Relaxed structures from a DFT study of the etch step (*N)2HfF2 + H2O(g) → (*N)HfF2(OH) + *NH (H2O breaking the Hf-N back bond; once the site has reacted with 1 HF; Hf in place of the reacting Si atom; the site also has a dative bond to *NH; the site also has a dative bond to *NH2) on β-Si3N4(0001) with 6.0 NH2 and 6.0 NH per nm²

They can include metastable forms, forms that only their symmetry keeps from distorting, and reference structures, such as a clean host or a free molecule. Many lattices were held, and may come from another functional. Learned potentials proposed many of the starting structures, and made any amorphous part.

A slab (2 F, 46 H, 1 Hf, 68 N, 1 O and 44 Si atoms), relaxed in r2SCAN+rVV10 with the first 60 atoms held:
162
Lattice="13.1581 0 0 -6.5791 11.3953 0 0 0 25" pbc="T T F"
H 10.907 0.976 6
H 6.859 1.361 6
H 1.971 1.461 6
H 4.328 4.775 6
H 0.28 5.159 6
H 8.55 5.26 6
H -2.251 8.573 6
H 6.859 8.958 6
H 1.971 9.058 6
H 4.546 1.866 6.36
H -0.657 2.727 6.36
H 9.269 3.005 6.359
H -2.033 5.664 6.36
H 5.922 6.525 6.36
H 2.689 6.803 6.359
H 4.546 9.463 6.36
H -0.657 10.323 6.36
H -3.89 10.602 6.359
N 8.772 0 7.197
Si 10.487 0.212 7.197
Si 7.731 1.379 7.197
Si 1.52 2.207 7.197
N -0.203 2.392 7.197
N 4.609 2.426 7.197
N 8.752 2.779 7.197
N 2.193 3.798 7.197
Si 3.908 4.011 7.197
Si 1.152 5.177 7.197
Si 8.099 6.006 7.197
N -1.97 6.225 7.197
N 6.376 6.191 7.197
N 2.173 6.577 7.197
N -4.386 7.597 7.197
Si -2.672 7.809 7.197
Si 7.731 8.975 7.197
Si 1.52 9.804 7.197
N -0.203 9.989 7.197
N 4.609 10.023 7.197
N -4.406 10.375 7.197
N 4.386 0 8.649
N 10.985 1.02 8.649
N 1.97 1.372 8.649
N 6.783 1.406 8.649
Si 5.059 1.591 8.649
Si -1.152 2.42 8.649
Si 9.251 3.586 8.649
N -2.193 3.799 8.649
N 4.406 4.818 8.649
N 0.203 5.205 8.649
N 8.549 5.171 8.649
Si -1.52 5.389 8.649
Si 5.427 6.218 8.649
Si 2.672 7.384 8.649
N 4.386 7.597 8.649
N -2.173 8.617 8.649
N 1.97 8.969 8.649
N 6.782 9.003 8.649
Si 5.059 9.188 8.649
Si -1.152 10.017 8.649
Si -3.908 11.183 8.649
N 8.779 0.004 10.132
Si 10.499 0.201 10.109
Si 7.739 1.39 10.1
Si 1.509 2.192 10.133
N -0.227 2.406 10.115
N 4.618 2.416 10.091
N 8.751 2.799 10.097
N 2.193 3.788 10.147
Si 3.909 4 10.108
Si 1.159 5.177 10.11
Si 8.074 6.005 10.098
N -1.945 6.225 10.09
N 6.352 6.186 10.097
N 2.176 6.587 10.094
N 8.769 7.585 10.126
Si -2.67 7.8 10.096
Si 7.74 8.973 10.097
Si 1.514 9.805 10.101
N -0.208 9.986 10.086
N 4.623 10.014 10.095
N -4.36 10.334 10.067
N 1.922 1.293 11.519
Si 5.077 1.586 11.541
Si -1.213 2.439 11.536
N -2.178 8.615 11.544
Si -1.15 10.001 11.542
Si -3.879 11.176 11.491
N 10.993 1 11.585
N 6.798 1.424 11.553
Si 9.221 3.628 11.551
N 10.934 3.832 11.611
N 4.392 4.797 11.572
N 0.225 5.183 11.578
N 8.511 5.196 11.563
Si -1.497 5.404 11.55
Si 5.404 6.199 11.56
Si 2.672 7.398 11.552
N 4.391 7.601 11.633
N 1.951 8.97 11.554
N 6.813 9.058 11.561
Si 5.087 9.185 11.554
N -2.17 11.388 11.613
N 4.536 2.439 12.908
N 8.744 2.736 12.934
N -2.049 6.272 12.914
N 6.42 6.263 12.933
N 2.193 6.516 12.932
N -0.163 10.001 12.932
N 4.57 10.043 12.932
Si 10.447 0.188 13.036
Si 7.717 1.368 13.016
Si 3.866 4.01 13.044
Si 8.112 6.072 13.007
Si -2.682 7.852 13.012
Si 7.728 9.045 13.038
Si 1.53 9.793 13.019
N -4.398 10.453 12.976
N -0.356 2.501 13.077
Si 1.183 5.14 13.051
N -4.389 7.667 13.163
N 2.165 11.392 13.159
N 2.184 3.771 13.331
H -0.388 3.466 13.444
Hf 1.653 1.657 13.55
H -2.463 5.64 13.6
H 2.948 6.495 13.618
H 6.068 6.944 13.607
H -3.622 10.34 13.636
H -0.526 10.657 13.622
H 4.431 1.839 13.722
H -1.016 2.043 13.732
H 9.449 2.8 13.662
H 4.252 9.407 13.661
N 6.741 1.32 14.437
N 4.422 4.891 14.424
N 0.083 5.165 14.375
N 8.676 5.237 14.417
H -0.601 5.906 14.418
N -2.241 8.744 14.417
N 6.738 8.944 14.446
N 2.088 8.974 14.427
N 10.903 0.979 14.508
H 5.404 5.122 14.489
F 0.435 0.51 14.634
H 8.298 4.313 14.577
H 1.778 8.025 14.589
H -1.265 8.933 14.594
H 6.16 2.108 14.684
H 6.245 9.802 14.666
H 11.782 0.705 14.941
F 3.101 1.201 14.858
H 10.172 1.09 15.194
H 1.889 3.489 15.242
H 7.166 0.908 15.255
H 4.037 4.62 15.319
H 0.339 4.806 15.281
H 8.645 5.787 15.266
H -2.74 8.508 15.263
H 7.282 8.67 15.257
H 2.106 9.517 15.279
O 1.29 2.893 15.747
H 1.872 2.272 16.206

A slab (2 F, 46 H, 1 Hf, 68 N, 1 O and 44 Si atoms), relaxed in r2SCAN+rVV10 with the first 60 atoms held:
162
Lattice="13.1581 0 0 -6.5791 11.3953 0 0 0 25" pbc="T T F"
H 10.907 0.976 6
H 6.859 1.361 6
H 1.971 1.461 6
H 4.328 4.775 6
H 0.28 5.159 6
H 8.55 5.26 6
H -2.251 8.573 6
H 6.859 8.958 6
H 1.971 9.058 6
H 4.546 1.866 6.36
H -0.657 2.727 6.36
H 9.269 3.005 6.359
H -2.033 5.664 6.36
H 5.922 6.525 6.36
H 2.689 6.803 6.359
H 4.546 9.463 6.36
H -0.657 10.323 6.36
H -3.89 10.602 6.359
N 8.772 0 7.197
Si 10.487 0.212 7.197
Si 7.731 1.379 7.197
Si 1.52 2.207 7.197
N -0.203 2.392 7.197
N 4.609 2.426 7.197
N 8.752 2.779 7.197
N 2.193 3.798 7.197
Si 3.908 4.011 7.197
Si 1.152 5.177 7.197
Si 8.099 6.006 7.197
N -1.97 6.225 7.197
N 6.376 6.191 7.197
N 2.173 6.577 7.197
N -4.386 7.597 7.197
Si -2.672 7.809 7.197
Si 7.731 8.975 7.197
Si 1.52 9.804 7.197
N -0.203 9.989 7.197
N 4.609 10.023 7.197
N -4.406 10.375 7.197
N 4.386 0 8.649
N 10.985 1.02 8.649
N 1.97 1.372 8.649
N 6.783 1.406 8.649
Si 5.059 1.591 8.649
Si -1.152 2.42 8.649
Si 9.251 3.586 8.649
N -2.193 3.799 8.649
N 4.406 4.818 8.649
N 0.203 5.205 8.649
N 8.549 5.171 8.649
Si -1.52 5.389 8.649
Si 5.427 6.218 8.649
Si 2.672 7.384 8.649
N 4.386 7.597 8.649
N -2.173 8.617 8.649
N 1.97 8.969 8.649
N 6.782 9.003 8.649
Si 5.059 9.188 8.649
Si -1.152 10.017 8.649
Si -3.908 11.183 8.649
N 8.775 0.013 10.14
Si 10.498 0.206 10.11
Si 7.732 1.399 10.106
Si 1.515 2.194 10.123
N -0.22 2.407 10.107
N 4.612 2.414 10.091
N 8.753 2.803 10.102
N 2.194 3.792 10.146
Si 3.91 4.002 10.107
Si 1.159 5.181 10.111
Si 8.078 6.004 10.099
N -1.949 6.221 10.092
N 6.354 6.186 10.097
N 2.177 6.591 10.098
N 8.768 7.584 10.123
Si -2.67 7.799 10.1
Si 7.738 8.968 10.095
Si 1.515 9.81 10.099
N -0.206 9.982 10.086
N 4.618 10.016 10.094
N -4.359 10.325 10.061
N 1.953 1.285 11.487
Si 5.056 1.569 11.536
Si -1.192 2.438 11.536
Si -1.147 9.981 11.543
Si -3.877 11.159 11.484
N 11 1.006 11.584
N 6.783 1.444 11.565
Si 9.232 3.632 11.554
N -2.21 3.827 11.626
N 4.399 4.798 11.573
N 0.225 5.194 11.58
N 8.524 5.201 11.563
Si -1.497 5.408 11.556
Si 5.411 6.205 11.562
Si 2.673 7.41 11.553
N 4.393 7.604 11.637
N -2.175 8.602 11.551
N 1.96 8.984 11.554
N 6.81 9.062 11.559
Si 5.086 9.19 11.552
N -2.167 11.366 11.609
N 4.404 2.392 12.89
N 8.739 2.748 12.936
N -2.023 6.275 12.927
N 6.427 6.258 12.934
N 2.183 6.548 12.943
N -0.153 10.001 12.929
N 4.564 10.047 12.933
Si 10.453 0.201 13.038
Si 7.716 1.382 13.021
N -0.271 2.481 13.038
Si 3.869 4.03 13.047
Si 8.123 6.076 13.01
Si -2.673 7.85 13.04
Si 7.726 9.041 13.037
Si 1.537 9.805 13.02
N -4.403 10.454 12.976
Si 1.17 5.175 13.054
N 8.747 0.013 13.167
N -4.385 7.672 13.153
N 2.185 3.823 13.316
Hf 1.832 1.777 13.493
H -0.356 3.423 13.451
H -2.402 5.646 13.635
H 2.934 6.525 13.632
H 6.086 6.943 13.61
H 4.192 9.408 13.635
H -3.633 10.343 13.64
H -0.544 10.623 13.633
H -0.868 1.953 13.693
H 9.415 2.859 13.685
H 4.56 1.888 13.758
N 6.728 1.363 14.439
N 4.459 4.844 14.438
N 0.109 5.133 14.417
N 8.685 5.249 14.425
N 6.728 8.931 14.435
N 2.107 9.001 14.433
N 10.956 0.966 14.502
H 5.429 5.117 14.499
H -0.555 5.882 14.549
N -2.23 8.661 14.468
H 8.258 4.358 14.635
H 1.788 8.061 14.62
H 6.094 9.704 14.592
H 6.239 2.199 14.731
H -1.283 8.931 14.675
F 0.629 0.807 14.804
H 11.825 0.693 14.953
F 3.139 1.396 14.974
H 7.113 0.885 15.243
H 10.254 1.23 15.175
H -2.909 8.954 15.161
H 4.07 4.543 15.321
H 0.549 4.856 15.285
H 8.723 5.834 15.251
H 7.272 8.758 15.274
H 2.148 9.561 15.273
H -4.973 10.837 15.712
O -4.225 10.389 16.145
H -3.581 11.111 16.139

A slab (2 F, 46 H, 1 Hf, 68 N, 1 O and 44 Si atoms), relaxed in r2SCAN+rVV10 with the first 60 atoms held:
162
Lattice="13.1581 0 0 -6.5791 11.3953 0 0 0 25" pbc="T T F"
H 10.907 0.976 6
H 6.859 1.361 6
H 1.971 1.461 6
H 4.328 4.775 6
H 0.28 5.159 6
H 8.55 5.26 6
H -2.251 8.573 6
H 6.859 8.958 6
H 1.971 9.058 6
H 4.546 1.866 6.36
H -0.657 2.727 6.36
H 9.269 3.005 6.359
H -2.033 5.664 6.36
H 5.922 6.525 6.36
H 2.689 6.803 6.359
H 4.546 9.463 6.36
H -0.657 10.323 6.36
H -3.89 10.602 6.359
N 8.772 0 7.197
Si 10.487 0.212 7.197
Si 7.731 1.379 7.197
Si 1.52 2.207 7.197
N -0.203 2.392 7.197
N 4.609 2.426 7.197
N 8.752 2.779 7.197
N 2.193 3.798 7.197
Si 3.908 4.011 7.197
Si 1.152 5.177 7.197
Si 8.099 6.006 7.197
N -1.97 6.225 7.197
N 6.376 6.191 7.197
N 2.173 6.577 7.197
N -4.386 7.597 7.197
Si -2.672 7.809 7.197
Si 7.731 8.975 7.197
Si 1.52 9.804 7.197
N -0.203 9.989 7.197
N 4.609 10.023 7.197
N -4.406 10.375 7.197
N 4.386 0 8.649
N 10.985 1.02 8.649
N 1.97 1.372 8.649
N 6.783 1.406 8.649
Si 5.059 1.591 8.649
Si -1.152 2.42 8.649
Si 9.251 3.586 8.649
N -2.193 3.799 8.649
N 4.406 4.818 8.649
N 0.203 5.205 8.649
N 8.549 5.171 8.649
Si -1.52 5.389 8.649
Si 5.427 6.218 8.649
Si 2.672 7.384 8.649
N 4.386 7.597 8.649
N -2.173 8.617 8.649
N 1.97 8.969 8.649
N 6.782 9.003 8.649
Si 5.059 9.188 8.649
Si -1.152 10.017 8.649
Si -3.908 11.183 8.649
N 8.778 0.004 10.107
Si 10.495 0.199 10.102
Si 7.738 1.385 10.1
Si 1.516 2.218 10.09
N -0.218 2.406 10.109
N 4.621 2.421 10.094
N 8.766 2.791 10.103
N 2.194 3.805 10.128
Si 3.916 4.005 10.104
Si 1.161 5.188 10.097
Si 8.085 6.002 10.098
N -1.956 6.211 10.105
N 6.361 6.184 10.093
N 2.172 6.595 10.097
N 8.775 7.587 10.118
Si -2.667 7.801 10.105
Si 7.738 8.974 10.098
Si 1.516 9.809 10.094
N -0.209 9.987 10.095
N 4.626 10.014 10.096
N -4.394 10.369 10.094
N 2.014 1.354 11.461
Si 5.066 1.577 11.547
N 1.99 8.989 11.535
N 6.798 8.986 11.547
Si -3.894 11.181 11.547
N 10.988 1.003 11.567
N 6.79 1.395 11.551
Si -1.163 2.407 11.557
Si 9.24 3.595 11.57
N 4.387 4.821 11.551
N 0.215 5.192 11.56
N 8.545 5.174 11.553
Si -1.504 5.395 11.571
Si 5.411 6.203 11.553
Si 2.671 7.415 11.551
N 4.388 7.597 11.648
N -2.182 8.61 11.562
Si 5.088 9.178 11.552
Si -1.151 10.008 11.558
N -2.183 11.382 11.608
N -2.184 3.796 11.702
H 2.219 2.002 12.222
N 4.588 2.442 12.944
N 6.425 6.208 12.927
N -0.156 9.991 12.942
N 4.614 10.056 12.944
Si 10.452 0.189 13.016
H 0.204 1.299 12.97
Si 7.72 1.334 13.006
N 8.725 2.724 12.959
Si 3.928 4.024 13.037
Si 1.207 5.159 12.973
Si 8.113 6.028 12.998
N -2.012 6.254 12.973
N 2.141 6.587 12.959
Si -2.692 7.834 13.024
Si 7.718 8.985 13.024
Si 1.528 9.786 13.006
N -4.449 10.371 12.953
N -0.223 2.23 13.066
N -4.394 7.616 13.127
N 2.178 11.37 13.079
N 2.247 3.853 13.227
H 9.486 2.687 13.636
H -2.56 5.635 13.58
H 2.928 6.499 13.607
H 6.064 6.851 13.631
H -1.001 2.127 13.732
H 5.252 2.207 13.697
H 4.239 9.423 13.651
H -0.702 9.648 13.742
H -4.341 10.953 13.786
H 3.337 1.508 14.085
H -0.755 5.208 14.335
N 6.767 1.429 14.449
N 4.43 4.889 14.438
N 0.222 4.95 14.441
N 8.715 5.22 14.407
N 6.753 8.888 14.449
N 2.102 9.015 14.434
N 10.763 1.021 14.5
N -2.125 8.634 14.459
O 2.546 1.339 14.645
H 8.407 4.271 14.563
H 5.409 5.069 14.603
H 1.829 8.061 14.62
H 6.125 9.651 14.661
Hf 1.305 2.847 14.831
H 6.439 0.573 14.874
H -2.766 9.282 14.899
H 11.621 1.003 15.043
H 9.975 0.989 15.134
H 7.005 2.12 15.145
H 0.59 5.493 15.22
H -1.711 8.026 15.153
H 3.929 4.654 15.288
H 8.679 5.768 15.257
H 7.257 8.594 15.275
H 2.096 9.584 15.269
F -0.137 1.952 15.846
F 2.112 3.872 16.273

A slab (2 F, 46 H, 1 Hf, 68 N, 1 O and 44 Si atoms), relaxed in r2SCAN+rVV10 with the first 60 atoms held:
162
Lattice="13.1581 0 0 -6.5791 11.3953 0 0 0 25" pbc="T T F"
H 10.907 0.976 6
H 6.859 1.361 6
H 1.971 1.461 6
H 4.328 4.775 6
H 0.28 5.159 6
H 8.55 5.26 6
H -2.251 8.573 6
H 6.859 8.958 6
H 1.971 9.058 6
H 4.546 1.866 6.36
H -0.657 2.727 6.36
H 9.268 3.005 6.359
H -2.033 5.664 6.36
H 5.922 6.525 6.36
H 2.69 6.803 6.359
H 4.546 9.463 6.36
H -0.657 10.323 6.36
H -3.89 10.602 6.359
N 8.772 0 7.197
Si 10.487 0.212 7.197
Si 7.731 1.378 7.197
Si 1.52 2.207 7.197
N -0.203 2.392 7.197
N 4.609 2.426 7.197
N 8.752 2.779 7.197
N 2.193 3.798 7.197
Si 3.908 4.011 7.197
Si 1.152 5.177 7.197
Si 8.099 6.006 7.197
N -1.97 6.225 7.197
N 6.376 6.19 7.197
N 2.173 6.577 7.197
N -4.386 7.597 7.197
Si -2.672 7.809 7.197
Si 7.731 8.975 7.197
Si 1.52 9.804 7.197
N -0.203 9.989 7.197
N 4.609 10.023 7.197
N -4.406 10.375 7.197
N 4.386 0 8.649
N 10.985 1.02 8.649
N 1.97 1.372 8.649
N 6.782 1.406 8.649
Si 5.059 1.591 8.649
Si -1.152 2.42 8.649
Si 9.251 3.586 8.649
N -2.193 3.798 8.649
N 4.406 4.818 8.649
N 0.203 5.205 8.649
N 8.549 5.171 8.649
Si -1.52 5.39 8.649
Si 5.427 6.218 8.649
Si 2.672 7.384 8.649
N 4.386 7.597 8.649
N -2.173 8.617 8.649
N 1.97 8.969 8.649
N 6.782 9.003 8.649
Si 5.059 9.188 8.649
Si -1.152 10.017 8.649
Si -3.908 11.183 8.649
N 8.772 0.007 10.122
Si 10.492 0.201 10.106
Si 7.735 1.394 10.101
Si 1.509 2.211 10.096
N -0.221 2.404 10.108
N 4.622 2.413 10.092
N 8.764 2.794 10.097
N 2.196 3.799 10.142
Si 3.92 3.997 10.111
Si 1.163 5.186 10.1
Si 8.082 6.005 10.1
N -1.958 6.208 10.097
N 6.359 6.188 10.095
N 2.178 6.594 10.098
N 8.773 7.591 10.129
Si -2.666 7.795 10.101
Si 7.741 8.982 10.101
Si 1.509 9.812 10.097
N -0.215 9.984 10.091
N 4.623 10.014 10.096
N -4.385 10.369 10.089
N 1.974 1.326 11.472
N 6.787 1.429 11.549
N 1.96 8.987 11.547
Si -3.889 11.177 11.545
N 10.983 0.999 11.572
Si 5.066 1.579 11.554
Si -1.174 2.409 11.553
Si 9.241 3.604 11.559
N 4.411 4.794 11.567
N 0.218 5.204 11.56
N 8.541 5.181 11.554
Si -1.503 5.385 11.558
Si 5.412 6.2 11.558
Si 2.674 7.422 11.55
N 4.393 7.601 11.64
N -2.159 8.587 11.557
N 6.809 9.033 11.563
Si 5.088 9.185 11.556
Si -1.151 9.991 11.555
N -2.176 11.376 11.647
N -2.19 3.797 11.668
H 2.18 1.967 12.241
N 4.52 2.426 12.929
N 8.737 2.728 12.936
N 6.434 6.236 12.922
N -0.159 9.987 12.942
N 4.582 10.054 12.938
Si 10.444 0.199 13.032
H 0.183 1.375 13.028
Si 7.703 1.364 13.013
Si 1.202 5.185 12.983
Si 8.118 6.025 13.011
N -2.026 6.226 12.952
N 2.163 6.591 12.953
Si -2.665 7.816 13.025
Si 7.733 8.972 13.032
Si 1.534 9.799 13.018
N -4.383 10.35 12.975
N 8.743 0.001 13.14
N -0.266 2.297 13.068
Si 3.901 4.023 13.053
N -4.371 7.61 13.174
N 2.223 3.873 13.282
H 4.089 1.797 13.605
H -2.556 5.606 13.573
H 2.952 6.492 13.597
H 6.069 6.867 13.635
H 4.201 9.419 13.641
H -3.576 10.197 13.591
H -0.501 10.668 13.621
H -1.05 2.214 13.73
H 9.461 2.741 13.65
H 1.962 0.35 14.196
N 6.71 1.287 14.416
N 4.429 4.911 14.433
N 8.686 5.19 14.415
H -0.758 5.288 14.365
N -2.234 8.726 14.423
N 6.737 8.895 14.437
N 2.129 9.015 14.431
N 10.799 1.001 14.516
N 0.224 5.045 14.456
H 6.017 2.006 14.571
H 8.331 4.257 14.574
H 5.415 5.061 14.585
H 1.86 8.061 14.614
H -1.256 8.929 14.577
H 6.088 9.655 14.592
O 1.999 1.174 14.719
Hf 1.213 2.933 14.894
H 11.667 1.029 15.036
H 10.029 1.041 15.168
H 0.596 5.623 15.207
H 7.151 0.994 15.276
H 3.945 4.664 15.291
H 8.656 5.737 15.267
H -2.692 8.437 15.277
H 7.246 8.688 15.287
H 2.149 9.576 15.272
F -0.431 2.547 15.914
F 2.274 3.762 16.294

A slab (2 F, 46 H, 1 Hf, 68 N, 1 O and 44 Si atoms), relaxed in r2SCAN+rVV10 with the first 60 atoms held:
162
Lattice="13.1581 0 0 -6.5791 11.3953 0 0 0 25" pbc="T T F"
H 10.907 0.976 6
H 6.859 1.361 6
H 1.971 1.461 6
H 4.328 4.775 6
H 0.28 5.159 6
H 8.55 5.26 6
H -2.251 8.573 6
H 6.859 8.958 6
H 1.971 9.058 6
H 4.546 1.866 6.36
H -0.657 2.727 6.36
H 9.269 3.005 6.359
H -2.033 5.664 6.36
H 5.922 6.525 6.36
H 2.689 6.803 6.359
H 4.546 9.463 6.36
H -0.657 10.323 6.36
H -3.89 10.602 6.359
N 8.772 0 7.197
Si 10.487 0.212 7.197
Si 7.731 1.379 7.197
Si 1.52 2.207 7.197
N -0.203 2.392 7.197
N 4.609 2.426 7.197
N 8.752 2.779 7.197
N 2.193 3.798 7.197
Si 3.908 4.011 7.197
Si 1.152 5.177 7.197
Si 8.099 6.006 7.197
N -1.97 6.225 7.197
N 6.376 6.191 7.197
N 2.173 6.577 7.197
N -4.386 7.597 7.197
Si -2.672 7.809 7.197
Si 7.731 8.975 7.197
Si 1.52 9.804 7.197
N -0.203 9.989 7.197
N 4.609 10.023 7.197
N -4.406 10.375 7.197
N 4.386 0 8.649
N 10.985 1.02 8.649
N 1.97 1.372 8.649
N 6.783 1.406 8.649
Si 5.059 1.591 8.649
Si -1.152 2.42 8.649
Si 9.251 3.586 8.649
N -2.193 3.799 8.649
N 4.406 4.818 8.649
N 0.203 5.205 8.649
N 8.549 5.171 8.649
Si -1.52 5.389 8.649
Si 5.427 6.218 8.649
Si 2.672 7.384 8.649
N 4.386 7.597 8.649
N -2.173 8.617 8.649
N 1.97 8.969 8.649
N 6.782 9.003 8.649
Si 5.059 9.188 8.649
Si -1.152 10.017 8.649
Si -3.908 11.183 8.649
N 8.766 0.009 10.123
Si 10.489 0.205 10.101
Si 7.728 1.396 10.11
Si 1.495 2.21 10.094
N -0.225 2.394 10.097
N 4.621 2.412 10.107
N 8.751 2.798 10.1
N 2.199 3.796 10.142
Si 3.912 3.997 10.085
Si 1.159 5.182 10.112
Si 8.091 6.004 10.102
N -1.937 6.213 10.102
N 6.37 6.208 10.087
N 2.18 6.59 10.095
N -4.38 7.589 10.13
Si -2.659 7.789 10.101
Si 7.742 8.978 10.098
Si 1.513 9.811 10.097
N -0.214 9.981 10.095
N 4.616 10.015 10.092
N -4.388 10.369 10.09
N 2.01 1.337 11.46
N 4.423 4.842 11.512
Si 5.43 6.244 11.542
Si 2.665 7.407 11.548
N 1.966 8.986 11.547
Si -3.896 11.177 11.544
N 10.988 0.999 11.552
N 6.78 1.418 11.577
Si 5.048 1.563 11.566
Si -1.165 2.408 11.574
Si 9.256 3.608 11.559
N -2.189 3.806 11.634
N 0.248 5.18 11.583
N 8.523 5.175 11.562
Si -1.471 5.376 11.563
N 4.387 7.615 11.647
N -2.177 8.594 11.558
N 6.802 9.026 11.558
Si 5.079 9.201 11.555
Si -1.155 9.984 11.55
N -2.181 11.363 11.646
H 2.114 1.969 12.256
N 8.782 2.724 12.948
Si 3.947 4.064 12.947
N -2.008 6.244 12.937
N 6.413 6.221 12.938
N 2.149 6.543 12.924
N -0.148 9.982 12.932
N 4.583 10.063 12.942
Si 10.483 0.235 13.026
Si 7.753 1.363 13.016
N -0.302 2.402 13.014
N 4.542 2.432 12.993
Si 8.111 6.016 13.021
Si -2.68 7.805 13.015
Si 7.72 8.97 13.027
Si 1.548 9.801 13.014
N -4.397 10.349 12.974
Si 1.193 5.109 13.065
N 2.197 11.382 13.136
N -4.388 7.609 13.176
H 0.442 1.774 13.269
N 2.31 3.845 13.333
H 5.362 2.331 13.633
H 9.572 2.62 13.592
H -0.377 3.189 13.649
H -2.422 5.609 13.621
H 6.07 6.875 13.643
H 4.217 9.426 13.648
H -3.596 10.225 13.6
H 2.767 6.73 13.706
H -0.628 10.361 13.738
H 1.755 0.267 14.148
N 6.787 1.587 14.431
N 0.166 5.088 14.442
N 8.681 5.19 14.421
N -2.227 8.694 14.437
N 6.724 8.904 14.437
N 2.071 8.983 14.448
N 10.82 1.103 14.474
H 8.482 4.204 14.512
H -0.545 5.795 14.546
N 4.507 4.495 14.565
H 6.107 9.692 14.584
O 1.785 1.074 14.709
H 11.756 1.429 14.661
H 5.508 4.463 14.743
H 1.617 8.108 14.673
H -1.244 8.689 14.674
H 6.188 0.903 14.871
Hf 2.888 2.615 15.015
H 4.144 5.352 14.97
H 7.174 2.183 15.15
H 10.352 0.755 15.301
H 0.571 4.791 15.321
H 8.618 5.684 15.3
H -2.771 8.438 15.252
H 7.25 8.714 15.282
H 2.109 9.582 15.264
F 4.407 1.843 15.964
F 1.957 3.589 16.391

A slab (2 F, 46 H, 1 Hf, 68 N, 1 O and 44 Si atoms), relaxed in r2SCAN+rVV10 with the first 60 atoms held:
162
Lattice="13.1581 0 0 -6.5791 11.3953 0 0 0 25" pbc="T T F"
H 10.907 0.976 6
H 6.859 1.361 6
H 1.971 1.461 6
H 4.328 4.775 6
H 0.28 5.159 6
H 8.55 5.26 6
H -2.251 8.573 6
H 6.859 8.958 6
H 1.971 9.058 6
H 4.546 1.866 6.36
H -0.657 2.727 6.36
H 9.269 3.005 6.359
H -2.033 5.664 6.36
H 5.922 6.525 6.36
H 2.689 6.803 6.359
H 4.546 9.463 6.36
H -0.657 10.323 6.36
H -3.89 10.602 6.359
N 8.772 0 7.197
Si 10.487 0.212 7.197
Si 7.731 1.379 7.197
Si 1.52 2.207 7.197
N -0.203 2.392 7.197
N 4.609 2.426 7.197
N 8.752 2.779 7.197
N 2.193 3.798 7.197
Si 3.908 4.011 7.197
Si 1.152 5.177 7.197
Si 8.099 6.006 7.197
N -1.97 6.225 7.197
N 6.376 6.191 7.197
N 2.173 6.577 7.197
N -4.386 7.597 7.197
Si -2.672 7.809 7.197
Si 7.731 8.975 7.197
Si 1.52 9.804 7.197
N -0.203 9.989 7.197
N 4.609 10.023 7.197
N -4.406 10.375 7.197
N 4.386 0 8.649
N 10.985 1.02 8.649
N 1.97 1.372 8.649
N 6.783 1.406 8.649
Si 5.059 1.591 8.649
Si -1.152 2.42 8.649
Si 9.251 3.586 8.649
N -2.193 3.799 8.649
N 4.406 4.818 8.649
N 0.203 5.205 8.649
N 8.549 5.171 8.649
Si -1.52 5.389 8.649
Si 5.427 6.218 8.649
Si 2.672 7.384 8.649
N 4.386 7.597 8.649
N -2.173 8.617 8.649
N 1.97 8.969 8.649
N 6.782 9.003 8.649
Si 5.059 9.188 8.649
Si -1.152 10.017 8.649
Si -3.908 11.183 8.649
N 8.765 0.009 10.123
Si 10.489 0.206 10.101
Si 7.728 1.396 10.11
Si 1.495 2.21 10.094
N -0.225 2.394 10.098
N 4.621 2.412 10.107
N 8.752 2.798 10.1
N 2.199 3.796 10.142
Si 3.911 3.997 10.085
Si 1.159 5.182 10.112
Si 8.092 6.004 10.102
N -1.937 6.213 10.103
N 6.37 6.208 10.087
N 2.179 6.59 10.094
N -4.38 7.59 10.13
Si -2.659 7.79 10.101
Si 7.742 8.978 10.098
Si 1.513 9.811 10.097
N -0.214 9.981 10.095
N 4.616 10.015 10.091
N -4.389 10.369 10.089
N 2.011 1.338 11.46
N 4.422 4.842 11.511
Si 5.43 6.244 11.541
Si 2.664 7.407 11.548
N 1.966 8.985 11.547
Si -3.896 11.177 11.543
N 10.987 1 11.552
N 6.78 1.418 11.577
Si 5.049 1.563 11.566
Si -1.164 2.408 11.575
Si 9.257 3.608 11.559
N -2.187 3.807 11.637
N 0.248 5.179 11.584
N 8.525 5.175 11.562
Si -1.471 5.378 11.566
N 4.387 7.615 11.647
N -2.178 8.595 11.558
N 6.801 9.025 11.556
Si 5.078 9.201 11.555
Si -1.155 9.984 11.551
N -2.181 11.364 11.646
H 2.119 1.971 12.254
N 8.78 2.725 12.948
Si 3.948 4.064 12.947
N -2.006 6.248 12.939
N 6.413 6.219 12.938
N 2.15 6.541 12.924
N -0.148 9.98 12.931
N 4.583 10.064 12.942
Si 10.482 0.235 13.026
Si 7.753 1.362 13.017
N -0.301 2.395 13.016
N 4.546 2.433 12.994
Si 8.111 6.015 13.021
Si -2.682 7.808 13.016
Si 7.717 8.969 13.026
Si 1.548 9.801 13.014
N -4.4 10.348 12.972
Si 1.194 5.107 13.065
N 2.196 11.381 13.137
N -4.39 7.609 13.175
H 0.448 1.768 13.259
N 2.311 3.842 13.333
H 5.366 2.331 13.633
H 9.569 2.624 13.594
H -0.365 3.185 13.649
H -2.42 5.613 13.623
H 6.069 6.871 13.643
H 4.215 9.427 13.646
H -3.597 10.225 13.595
H 2.771 6.726 13.704
H -0.63 10.353 13.739
H 1.763 0.261 14.145
N 6.79 1.587 14.432
N 0.167 5.083 14.441
N 8.681 5.191 14.421
N -2.24 8.708 14.434
N 6.719 8.9 14.435
N 2.073 8.982 14.447
N 10.818 1.102 14.475
H 8.48 4.206 14.518
H -0.544 5.79 14.546
N 4.508 4.498 14.565
H 6.104 9.69 14.586
O 1.806 1.062 14.715
H 11.754 1.435 14.658
H 5.508 4.47 14.742
H 1.623 8.104 14.67
H -1.264 8.695 14.7
H 6.191 0.904 14.875
Hf 2.895 2.613 15.015
H 4.141 5.353 14.971
H 7.174 2.185 15.15
H -2.816 8.5 15.241
H 10.36 0.746 15.304
H 0.571 4.785 15.32
H 8.63 5.689 15.299
H 7.242 8.702 15.28
H 2.11 9.578 15.264
F 4.415 1.849 15.97
F 1.955 3.584 16.389
